Relaxed surfaces of Sr2C3 (C2/m)

Miller indices refer to the conventional cell with roughly a = 10.6 Å, b = 3.9 Å, c = 4.2 Å, beta = 96.3°. A slab's termination, or an adsorbate's site, needn't be the most stable one. Unless it was free, the lattice is the bulk crystal's, which may come from another functional.

A (11-1) slab (18 C and 12 Sr atoms), relaxed in r2SCAN+rVV10:
30
Lattice="5.6391 0 0 1.7811 5.4162 0 0 0 29.8391" pbc="T T F"
C 4.893 0.882 7.828
Sr 5.379 3.65 7.768
C 1.947 5.328 7.922
Sr 2.327 1.585 8.139
C 2.854 4.366 8.095
Sr 4.902 0.643 10.527
C 6.03 3.263 10.524
C 1.371 2.377 10.696
C 2.344 1.483 10.891
Sr 3.514 4.077 10.935
C 5.592 0.193 13.321
Sr 6.211 3.014 13.299
C 2.715 4.73 13.526
Sr 3.07 1.038 13.739
C 3.698 3.852 13.732
C 1.275 2.574 16.107
Sr 1.903 5.388 16.1
C 2.257 1.696 16.313
C 3.239 0.816 16.518
Sr 4.401 3.412 16.54
Sr 1.458 2.349 18.904
C 2.629 4.943 18.948
C 3.602 4.049 19.143
Sr 3.929 0.367 19.312
C 4.582 3.163 19.315
C 2.119 2.06 21.744
Sr 2.646 4.841 21.7
C 3.026 1.098 21.918
C 3.937 0.127 22.011
Sr 5.232 2.776 22.071

A (100) slab (9 C and 6 Sr atoms), relaxed in r2SCAN+rVV10:
15
Lattice="3.9031 0 0 0 4.1562 0 0 0 28.7707" pbc="T T F"
Sr 0 0.685 7.697
C 1.952 2.794 8.025
C 1.952 3.54 9.13
C 1.952 0.093 10.265
Sr 0 2.226 10.554
Sr 1.952 0.166 12.954
C 0 2.305 13.24
C 0 2.988 14.385
C 0 3.672 15.53
Sr 1.952 1.654 15.816
Sr 0 3.75 18.217
C 1.952 1.728 18.505
C 1.952 2.437 19.64
C 1.952 3.183 20.746
Sr 0 1.135 21.073

A (110) slab (12 C and 8 Sr atoms), relaxed in r2SCAN+rVV10:
20
Lattice="4.1562 0 0 -0.5839 5.6087 0 0 0 29.0436" pbc="T T F"
Sr 2.61 0.497 7.893
C 2.869 3.175 8.751
C 3.554 4.261 9.015
C -0.034 5.442 9.385
Sr 0.713 2.256 10.34
Sr 2.23 4.9 11.379
C 2.88 1.82 12.341
C 3.569 2.899 12.704
C 0.09 3.989 13.072
Sr 0.755 0.879 14.026
Sr 2.233 3.548 15.018
C 2.898 0.439 15.972
C 3.576 1.528 16.339
C 0.109 2.607 16.703
Sr 0.175 5.136 17.664
Sr 2.275 2.172 18.704
C 2.438 4.594 19.659
C 3.59 0.166 20.028
C 0.119 1.252 20.292
Sr 0.378 3.93 21.151

A (001) slab (12 C and 8 Sr atoms), relaxed in r2SCAN+rVV10:
20
Lattice="3.9031 0 0 1.9515 5.2906 0 0 0 30.1332" pbc="T T F"
Sr 3.903 4.306 7.814
C 3.903 1.606 8.157
C 3.903 0.508 8.875
C 1.952 4.651 9.6
Sr 1.952 2.075 10.029
Sr 3.903 4.662 11.832
C 3.903 1.979 12.2
C 3.903 0.917 13.004
C 1.952 5.138 13.804
Sr 1.952 2.485 14.171
Sr 3.903 5.099 15.962
C 3.903 2.446 16.33
C 3.903 1.377 17.129
C 3.903 0.315 17.933
Sr 1.952 2.922 18.301
Sr 1.952 0.218 20.104
C 3.903 2.933 20.533
C 3.903 1.785 21.258
C 3.903 0.688 21.976
Sr 1.952 3.278 22.32
